Relaxed point defects in Cu2HgSnS4 (I-42m)

Each is one defect in a periodic cell, named by the atoms that it adds and removes. Nearby atoms may have rearranged, and its site needn't be the most stable one. Unless it was free, the lattice is the bulk crystal's, which may come from another functional.

One interstitial B atom (BCu12Hg6S24Sn6, atomic moments summing to 0.8 μB), loosely relaxed in r2SCAN:
49
Lattice="2.7935 -8.3805 -5.4646 2.7935 8.3805 -5.4646 8.3805 -2.7935 5.4646" pbc="T T T"
Cu 5.722 -2.759 -8.05
Cu 5.528 2.743 -8.085
Cu 8.376 -0.009 -8.045
S 4.19 4.294 -6.984
S 6.917 -4.374 -6.931
S 4.337 -1.309 -6.934
S 6.929 1.359 -6.887
S 9.846 -1.303 -6.848
Hg 8.179 -2.622 -5.693
Sn 5.513 -5.637 -5.385
Hg 2.896 -2.78 -5.419
Sn 5.602 0.02 -5.358
Sn 5.494 5.655 -5.408
Hg 13.709 -2.777 -5.322
Hg 8.332 2.722 -5.209
S 10.394 -4.518 -4.438
S 6.857 -6.978 -3.86
S 6.802 -1.496 -3.882
S 4.128 1.345 -3.918
S 6.839 4.344 -3.876
S 4.2 7.012 -3.869
S 4.155 -4.317 -3.845
S 12.408 -1.319 -3.771
S 9.704 1.292 -3.695
B 11.028 -5.865 -3.434
Cu 11.242 -3.032 -2.874
Cu 5.523 2.798 -2.828
Cu 8.274 -0.216 -2.721
Cu 2.725 -0.018 -2.673
Cu 5.43 -2.849 -2.649
Cu 7.985 -5.797 -2.332
S 10.067 -6.563 -2.05
S 9.832 4.48 -1.838
S 9.647 -1.712 -1.687
S 6.907 1.384 -1.744
S 4.081 -1.43 -1.462
S 6.862 -4.154 -1.414
S 1.405 1.38 -1.433
Sn 8.989 2.429 -0.765
Hg 11.326 -0.376 -0.406
Sn 8.494 -8.093 0.049
Sn 8.316 -2.836 0.042
Hg 5.601 0.18 -0.024
S 9.762 -4.159 1.5
S 7.03 -1.342 1.49
S 9.774 1.559 1.714
Cu 5.469 -2.578 2.645
Cu 8.369 -5.54 2.699
Cu 8.476 -0.131 2.737

One interstitial B atom (BCu12Hg6S24Sn6, charge +2, atomic moments summing to 0.7 μB), loosely relaxed in r2SCAN:
49
Lattice="2.7935 -8.3805 -5.4646 2.7935 8.3805 -5.4646 8.3805 -2.7935 5.4646" pbc="T T T"
Cu 5.676 -2.681 -8.173
S 9.821 -1.272 -7.067
S 6.958 -4.154 -6.951
S 4.284 -1.338 -6.956
S 6.917 1.341 -7.012
S 4.241 4.204 -7.007
Sn 5.56 -5.499 -5.483
Hg 2.828 -2.849 -5.522
Sn 5.627 0.001 -5.451
Hg 8.545 -2.795 -5.447
Hg 8.351 2.704 -5.445
Sn 5.534 5.549 -5.432
Hg 2.984 2.915 -5.234
S 6.917 -1.421 -3.979
S 9.9 1.339 -3.956
S 4.236 -4.234 -3.902
S 12.602 -1.278 -3.949
S 6.901 4.179 -3.926
S 4.293 7.005 -3.939
S 6.922 -6.755 -3.835
S 4.251 1.217 -3.838
S 9.792 -4.072 -3.685
Cu 8.364 0.003 -3.093
Cu 11.573 -2.97 -3.025
Cu 5.204 3.041 -3.037
Cu 5.589 -8.299 -2.768
Cu 5.636 -2.856 -2.768
Cu 2.82 -5.564 -2.708
Cu 11.168 2.73 -2.687
Cu 8.431 -5.545 -2.615
Cu 2.777 -0.084 -2.644
Cu 8.041 5.328 -2.39
S 9.766 -7.068 -1.58
S 4.142 -1.607 -1.578
S 1.503 1.488 -1.584
S 9.804 4.218 -1.643
S 6.986 -4.176 -1.502
S 7.229 1.019 -1.274
S 9.448 -1.211 -1.25
B 8.007 -0.384 -0.447
Sn 8.426 -8.401 -0.042
Hg 4.907 0.072 -0.024
Sn 8.449 -3.103 0.067
Sn 8.38 2.98 0.079
S 7.31 -1.13 1.091
S 9.801 -4.265 1.638
S 9.816 1.598 1.579
Cu 8.513 0.109 2.687
Hg 8.408 -2.763 5.391

One interstitial Fe atom (Cu12FeHg6S24Sn6, charge +2, atomic moments summing to 3.8 μB), loosely relaxed in r2SCAN:
49
Lattice="2.7935 -8.3805 -5.4646 2.7935 8.3805 -5.4646 8.3805 -2.7935 5.4646" pbc="T T T"
Cu 5.575 -2.774 -8.26
Cu 5.588 2.812 -8.153
Cu 8.359 0.006 -8.146
S 4.259 -1.329 -7.049
S 9.85 -1.3 -6.964
S 6.931 1.369 -6.979
S 4.244 4.271 -7.006
Sn 5.546 -5.581 -5.58
Hg 2.792 -8.358 -5.461
Sn 5.572 0.036 -5.483
Sn 5.572 5.597 -5.459
Hg 8.149 -2.984 -5.331
Hg 2.956 -2.604 -5.328
Sn 11.16 0.019 -5.285
S 4.229 -4.299 -3.965
S 9.843 -4.221 -3.915
S 6.914 -1.299 -3.932
S 12.542 -1.34 -3.859
S 4.219 1.339 -3.942
S 9.799 1.404 -3.867
S 6.937 4.28 -3.93
S 4.259 6.957 -3.923
S 6.837 -6.826 -3.824
Fe 8.354 -8.383 -3.032
Cu 5.545 -2.806 -2.821
Cu 2.731 -0.034 -2.825
Cu 5.581 2.812 -2.807
Cu 8.397 -5.565 -2.718
Cu 11.171 -2.776 -2.711
Cu 8.361 0.028 -2.737
Cu 11.158 2.818 -2.68
Cu 8.356 5.572 -2.667
S 7.004 -4.104 -1.596
S 4.077 -1.49 -1.624
S 9.72 -1.416 -1.582
S 1.437 1.413 -1.593
S 7.023 1.494 -1.583
S 4.119 4.133 -1.642
S 9.678 -7.065 -1.515
S 9.709 4.133 -1.493
Hg 5.531 -0.005 -0.262
Sn 8.379 -2.784 -0.101
Hg 5.604 -5.536 -0.014
Hg 11.172 0.021 -0.018
Sn 8.361 2.792 0.01
S 9.633 -4.144 1.499
S 9.694 1.454 1.541
S 7.096 -1.537 1.644
Cu 8.364 0.011 2.75

One interstitial Fe atom (Cu12FeHg6S24Sn6, charge +4), loosely relaxed in r2SCAN:
49
Lattice="2.7935 -8.3805 -5.4646 2.7935 8.3805 -5.4646 8.3805 -2.7935 5.4646" pbc="T T T"
Cu 6.036 -2.529 -7.884
S 9.823 -1.278 -7.055
S 4.228 4.276 -7.057
S 7.036 -4.287 -6.993
S 4.296 -1.423 -7.011
S 6.892 1.367 -7.035
Sn 5.551 -5.515 -5.496
Hg 8.4 -2.677 -5.478
Sn 5.61 -0.008 -5.493
Hg 8.324 2.753 -5.47
Sn 5.561 5.566 -5.461
Hg 3.11 2.82 -5.413
S 4.284 7.015 -3.99
S 6.888 -6.815 -3.884
S 4.252 -4.212 -3.928
S 9.809 -4.139 -3.877
S 6.941 -1.311 -3.915
S 12.532 -1.262 -3.915
S 4.259 1.258 -3.89
S 9.83 1.375 -3.92
S 6.935 4.246 -3.919
Cu 11.529 -3.015 -3.021
Cu 5.647 -2.814 -2.781
Cu 8.34 0.104 -2.767
Cu 5.594 2.751 -2.784
Cu 5.564 -8.313 -2.733
Cu 8.43 -5.559 -2.747
Cu 2.81 -5.528 -2.731
Cu 2.803 -0.058 -2.707
S 9.701 -7.027 -1.55
S 6.982 -4.22 -1.609
S 4.135 -1.562 -1.62
S 1.497 1.467 -1.595
S 9.779 4.254 -1.644
S 7.026 1.453 -1.452
S 9.435 -1.238 -1.264
Fe 7.954 -0.086 -0.145
Sn 8.354 3.081 -0.068
Hg 11.174 -11.058 -0.02
Sn 8.355 -8.352 -0.003
Hg 11.184 -5.645 -0.031
Sn 8.33 -3.064 0.007
Hg 5.043 -0.003 0.013
S 9.279 1.09 1.096
S 7.06 -1.421 1.423
S 9.776 -4.183 1.564
Cu 8.386 -5.564 2.713
Cu 5.542 -2.738 2.725
Cu 8.316 -0.042 2.821

One interstitial Fe atom (Cu12FeHg6S24Sn6, atomic moments summing to 2.2 μB), loosely relaxed in r2SCAN:
49
Lattice="2.7935 -8.3805 -5.4646 2.7935 8.3805 -5.4646 8.3805 -2.7935 5.4646" pbc="T T T"
Hg 5.626 0.034 -10.822
Cu 5.441 -2.915 -8.172
Cu 8.176 -0.075 -8.08
S 4.215 -1.359 -6.997
S 9.839 -1.35 -6.928
S 6.886 1.395 -6.924
S 4.45 4.475 -6.872
Hg 2.933 2.97 -5.633
Sn 5.559 -5.706 -5.462
Sn 5.552 0.001 -5.464
Hg 8.262 -2.974 -5.445
Hg 2.789 -2.769 -5.401
S 4.272 -4.288 -3.966
S 7.002 -1.306 -3.986
S 4.176 1.355 -4
S 9.833 -4.274 -3.902
S 9.923 1.413 -3.901
S 6.925 4.157 -3.9
S 6.822 -7.009 -3.752
S 12.542 -1.288 -3.823
S 4.101 6.852 -3.796
Cu 5.661 -2.831 -2.882
Cu 2.728 0.006 -2.844
Cu 8.495 -0.014 -2.818
Cu 5.504 2.766 -2.804
Cu 8.391 -5.662 -2.718
Cu 11.16 -2.78 -2.712
Cu 2.802 -5.467 -2.645
Cu 8.315 5.38 -2.592
S 4.155 -1.471 -1.892
S 7.181 1.569 -1.734
S 7.061 -4.135 -1.614
S 1.411 1.382 -1.569
S 4.076 4.045 -1.573
S 9.756 -7.055 -1.502
S 9.748 -1.413 -1.528
S 9.784 4.102 -1.416
Hg 5.69 0.11 -0.513
Hg 5.663 -5.532 -0.006
Sn 8.328 -2.747 -0.033
Sn 8.401 2.76 0.044
Sn 8.432 -8.359 0.071
Sn 3.105 -2.437 0.172
S 9.643 -4.113 1.493
S 9.655 1.314 1.532
S 6.934 -1.586 1.681
Fe 4.837 -0.746 1.698
Cu 8.297 -0.089 2.744
Cu 8.472 -5.56 2.83

One interstitial Fe atom (Cu12FeHg6S24Sn6, charge -2, atomic moments summing to 2.1 μB), relaxed in r2SCAN:
49
Lattice="2.7935 -8.3805 -5.4646 2.7935 8.3805 -5.4646 8.3805 -2.7935 5.4646" pbc="T T T"
Hg 5.682 -0.05 -10.75
S 6.821 -1.568 -9.154
Cu 5.384 -2.985 -8.178
Cu 8.08 -0.043 -8.062
S 4.178 -1.407 -6.965
S 9.853 -1.324 -7.029
S 6.836 1.425 -6.885
S 4.51 4.59 -6.868
Hg 3.022 3.02 -5.761
Hg 8.316 -2.996 -5.575
Sn 5.53 -0.023 -5.455
Sn 5.601 -5.78 -5.422
Sn 11.196 -0.019 -5.394
Hg 2.758 -2.738 -5.295
S 7.065 -1.347 -4.066
S 4.101 1.352 -4.052
S 4.286 -4.311 -3.99
S 9.842 -4.289 -3.933
S 9.925 1.431 -3.925
S 6.866 4.134 -3.9
S 12.555 -1.278 -3.812
S 6.81 -6.958 -3.599
Cu 5.725 -2.886 -2.926
Cu 2.661 0.007 -2.852
Cu 8.506 -0.028 -2.874
Cu 5.467 2.703 -2.854
Cu 8.459 -5.649 -2.685
Cu 11.189 -2.81 -2.73
Cu 2.783 -5.402 -2.619
Cu 11.251 2.816 -2.599
Cu 8.298 5.295 -2.61
S 4.172 -1.496 -2.11
S 7.193 1.531 -1.796
S 7.087 -4.133 -1.608
S 9.772 -1.407 -1.563
S 4.049 3.984 -1.599
S 1.395 1.342 -1.525
S 9.773 -7.06 -1.446
S 9.76 4.081 -1.38
Hg 5.611 0.069 -0.565
Hg 5.627 -5.437 0.023
Sn 8.276 -2.647 -0.023
Sn 8.372 2.685 0.018
Sn 3.311 -2.155 0.284
S 9.554 -4.089 1.486
S 9.644 1.249 1.502
S 6.945 -1.585 1.803
Fe 4.975 -0.583 1.774
Cu 8.317 -0.076 2.798

One interstitial Fe atom (Cu12FeHg6S24Sn6, charge -4), loosely relaxed in r2SCAN:
49
Lattice="2.7935 -8.3805 -5.4646 2.7935 8.3805 -5.4646 8.3805 -2.7935 5.4646" pbc="T T T"
Cu 7.872 0.157 -8.447
Cu 5.45 -2.992 -8.225
S 4.273 -1.407 -6.989
S 9.284 -0.975 -6.957
S 6.803 1.517 -6.96
S 4.464 4.538 -6.838
Hg 8.448 -2.967 -5.675
Sn 5.614 -0.002 -5.489
Sn 5.679 -5.821 -5.356
Hg 2.849 -2.592 -5.154
S 4.147 1.318 -4.076
S 6.921 4.016 -4.056
S 4.336 -4.257 -3.962
S 9.853 -4.301 -3.98
S 6.993 -1.377 -4.02
S 10.012 1.258 -4.025
S 3.918 6.848 -3.975
S 12.614 -1.308 -3.874
S 7.034 -7.126 -3.611
Cu 8.52 -0.068 -2.893
Cu 2.655 0.042 -2.891
Cu 8.397 5.176 -2.9
Cu 11.249 -2.871 -2.799
Cu 5.498 2.69 -2.833
Cu 2.755 -5.352 -2.685
Cu 5.644 -2.775 -2.745
Cu 8.404 -5.57 -2.597
S 4.011 -1.468 -1.87
S 7.091 1.409 -1.754
S 9.784 -1.545 -1.651
S 7.125 -4.012 -1.567
S 1.452 1.464 -1.587
S 4.071 3.994 -1.599
S 9.74 3.919 -1.536
S 9.838 -6.786 -1.35
Hg 11.34 0.057 -0.511
Sn 8.519 -8.578 -0.206
Hg 5.887 -5.649 -0.107
Hg 5.997 -0.299 -0.133
Sn 8.326 2.633 -0.049
Sn 8.165 -2.365 0.159
Sn 3.325 -2.179 0.406
S 9.678 1.26 1.417
S 9.521 -4.062 1.498
Fe 4.777 -0.858 2.016
Cu 8.504 -5.701 2.726
Cu 8.395 0.204 2.907
S 6.618 -1.278 2.958
Hg 8.329 -2.767 5.349

One interstitial Fe atom (Cu12FeHg6S24Sn6, charge -3, atomic moments summing to 2.9 μB), relaxed in r2SCAN:
49
Lattice="2.7935 -8.3805 -5.4646 2.7935 8.3805 -5.4646 8.3805 -2.7935 5.4646" pbc="T T T"
Cu 7.966 0.177 -8.255
Cu 5.509 -2.957 -8.201
S 4.301 -1.392 -6.975
S 6.796 1.574 -6.955
S 4.464 4.551 -6.897
S 9.261 -1.124 -6.8
Sn 5.631 0.033 -5.497
Sn 5.597 -5.734 -5.429
Hg 8.262 -3.053 -5.411
Hg 2.743 -2.464 -5.183
S 10.036 1.243 -4.063
S 4.177 1.37 -4.086
S 9.922 -4.284 -3.952
S 4.299 -4.234 -4.03
S 6.991 -1.307 -3.968
S 12.58 -1.3 -3.95
S 6.951 3.983 -3.994
S 4.053 6.875 -3.872
S 6.96 -6.95 -3.769
Cu 8.549 -0.023 -2.852
Cu 2.698 0.078 -2.934
Cu 8.443 5.124 -2.854
Cu 2.732 -5.356 -2.766
Cu 5.683 -2.841 -2.794
Cu 11.291 -2.839 -2.77
Cu 5.554 2.645 -2.78
Cu 8.459 -5.572 -2.683
S 4.022 -1.516 -2.051
S 7.141 -4.058 -1.604
S 9.81 -1.52 -1.636
S 7.061 1.331 -1.638
S 4.111 3.98 -1.584
S 1.465 1.408 -1.548
S 9.769 3.886 -1.471
S 9.87 -6.772 -1.377
Hg 11.343 0.095 -0.457
Sn 8.54 -8.563 -0.295
Hg 5.851 -0.488 -0.244
Hg 5.89 -5.593 -0.044
Sn 8.086 -2.359 0.044
Sn 8.355 2.601 0.003
Hg 11.16 5.524 -0.027
Sn 3.297 -2.329 0.224
S 9.429 -3.919 1.515
S 9.738 1.262 1.475
Fe 4.602 -0.818 2.011
Cu 8.483 -5.672 2.672
S 6.634 -1.283 2.921
Cu 8.41 0.149 2.873

One interstitial Fe atom (Cu12FeHg6S24Sn6, charge -1, atomic moments summing to 2.9 μB), loosely relaxed in r2SCAN:
49
Lattice="2.7935 -8.3805 -5.4646 2.7935 8.3805 -5.4646 8.3805 -2.7935 5.4646" pbc="T T T"
Cu 5.551 -2.773 -8.323
Cu 8.385 -0.132 -8.159
S 4.297 -1.332 -7.053
S 7 1.327 -7.03
S 4.267 4.249 -7.01
S 9.621 -1.59 -6.924
Sn 5.653 -5.723 -5.528
Sn 5.62 0.033 -5.504
Hg 8.078 -3.061 -5.308
Hg 3.047 -2.561 -5.218
Sn 11.216 0.019 -5.229
S 4.258 -4.283 -3.956
S 4.239 1.345 -3.985
S 6.944 4.21 -4.043
S 4.207 6.97 -4.038
S 9.845 -4.262 -3.918
S 6.906 -1.296 -3.901
S 12.592 -1.372 -3.838
S 9.823 1.395 -3.833
S 7.148 -7.159 -3.716
Cu 5.604 -2.838 -2.783
Cu 2.769 0.007 -2.833
Cu 5.55 2.829 -2.823
Cu 2.862 -5.579 -2.704
Cu 11.189 -2.842 -2.74
Cu 8.38 -0.007 -2.71
Cu 8.26 5.567 -2.721
Cu 8.51 -5.666 -2.648
Fe 8.332 -8.471 -2.254
S 1.38 1.477 -1.757
S 7.093 -4.17 -1.659
S 4.099 4.186 -1.714
S 4.117 -1.469 -1.635
S 9.759 -1.47 -1.632
S 7.028 1.506 -1.633
S 9.708 4.172 -1.569
S 9.901 -6.919 -1.36
Hg 5.543 0.042 -0.215
Hg 5.723 -5.564 -0.091
Hg 11.13 -0.016 -0.082
Sn 8.361 2.828 -0.053
Sn 2.803 -2.765 -0.036
Sn 8.299 -2.715 -0.002
S 9.677 -4.147 1.508
S 9.687 1.462 1.462
S 6.82 -1.298 1.666
Cu 8.291 0.106 2.724
Cu 8.398 -5.544 2.78
Hg 8.422 -2.65 5.333

One interstitial Fe atom (Cu12FeHg6S24Sn6, charge +1, atomic moments summing to 2.9 μB), loosely relaxed in r2SCAN:
49
Lattice="2.7935 -8.3805 -5.4646 2.7935 8.3805 -5.4646 8.3805 -2.7935 5.4646" pbc="T T T"
Cu 5.574 -2.773 -8.259
Cu 8.344 -0.008 -8.126
Cu 5.597 2.816 -8.143
S 4.251 -1.337 -7.039
S 6.924 1.365 -6.957
S 4.254 4.277 -6.988
S 9.876 -1.274 -6.943
Sn 5.579 -5.596 -5.55
Sn 5.56 0.022 -5.475
Hg 8.254 -2.899 -5.427
Hg 2.878 -2.688 -5.401
Sn 11.163 0.021 -5.294
S 4.218 -4.29 -3.971
S 9.832 -4.219 -3.918
S 6.916 -1.317 -3.945
S 4.212 1.338 -3.941
S 6.936 4.286 -3.925
S 4.254 6.961 -3.917
S 6.812 -6.808 -3.774
S 12.548 -1.342 -3.842
S 9.805 1.409 -3.847
Fe 8.357 -8.382 -3.196
Cu 5.555 -2.82 -2.832
Cu 2.716 -0.03 -2.826
Cu 8.364 0.004 -2.758
Cu 5.574 2.821 -2.816
Cu 8.402 -5.543 -2.705
Cu 11.161 -2.785 -2.716
Cu 11.167 2.831 -2.659
Cu 8.342 5.562 -2.651
S 4.069 -1.501 -1.658
S 6.996 -4.103 -1.58
S 9.716 -1.425 -1.57
S 1.446 1.415 -1.577
S 7.04 1.506 -1.623
S 4.124 4.144 -1.629
S 9.648 -7.09 -1.503
S 9.707 4.134 -1.471
Hg 5.528 0.006 -0.303
Sn 8.356 -2.771 -0.068
Hg 11.166 -11.128 0.01
Hg 5.615 -5.551 0.002
Sn 2.794 -2.759 0.013
Hg 11.159 0.032 -0.021
Sn 8.347 2.776 0.018
S 9.646 -4.157 1.497
S 9.692 1.452 1.552
S 7.119 -1.561 1.691
Cu 8.38 0.017 2.769

One interstitial Fe atom (Cu12FeHg6S24Sn6, charge +3, atomic moments summing to 4.7 μB), loosely relaxed in r2SCAN:
49
Lattice="2.7935 -8.3805 -5.4646 2.7935 8.3805 -5.4646 8.3805 -2.7935 5.4646" pbc="T T T"
Hg 5.594 0 -10.905
Cu 5.58 -2.781 -8.251
Cu 5.582 2.81 -8.139
S 4.262 -1.329 -7.047
S 6.956 1.369 -7.002
S 4.231 4.265 -6.999
S 9.849 -1.307 -6.933
Sn 5.482 -5.546 -5.599
Sn 5.592 0.041 -5.493
Sn 5.56 5.587 -5.451
Hg 8.106 -3.019 -5.278
Hg 3.003 -2.558 -5.288
Sn 11.154 0.013 -5.227
S 6.924 -6.934 -3.972
S 4.234 1.343 -3.951
S 4.225 -4.296 -3.924
S 9.834 -4.23 -3.904
S 6.919 -1.289 -3.921
S 9.794 1.424 -3.856
S 6.934 4.288 -3.92
S 4.261 6.952 -3.905
S 12.554 -1.358 -3.84
Fe 8.348 -8.388 -2.886
Cu 5.556 -2.796 -2.801
Cu 2.745 -0.005 -2.818
Cu 5.578 2.82 -2.807
Cu 5.605 -8.359 -2.701
Cu 8.366 -5.612 -2.735
Cu 11.169 -2.775 -2.704
Cu 8.381 0.03 -2.727
Cu 11.151 2.826 -2.663
Cu 8.381 5.613 -2.695
S 7 -4.132 -1.602
S 4.053 -1.503 -1.628
S 9.719 -1.42 -1.571
S 1.404 1.409 -1.606
S 7.058 1.529 -1.606
S 4.115 4.123 -1.632
S 9.672 -7.084 -1.5
S 9.709 4.168 -1.508
Hg 5.557 0.007 -0.386
Sn 8.423 -2.844 -0.12
Hg 5.575 -5.534 0.002
Hg 11.17 0.023 -0.003
Sn 8.372 2.816 0.01
S 9.642 -4.143 1.539
S 6.987 -1.446 1.486
S 9.688 1.458 1.539
Cu 8.333 -0.016 2.704
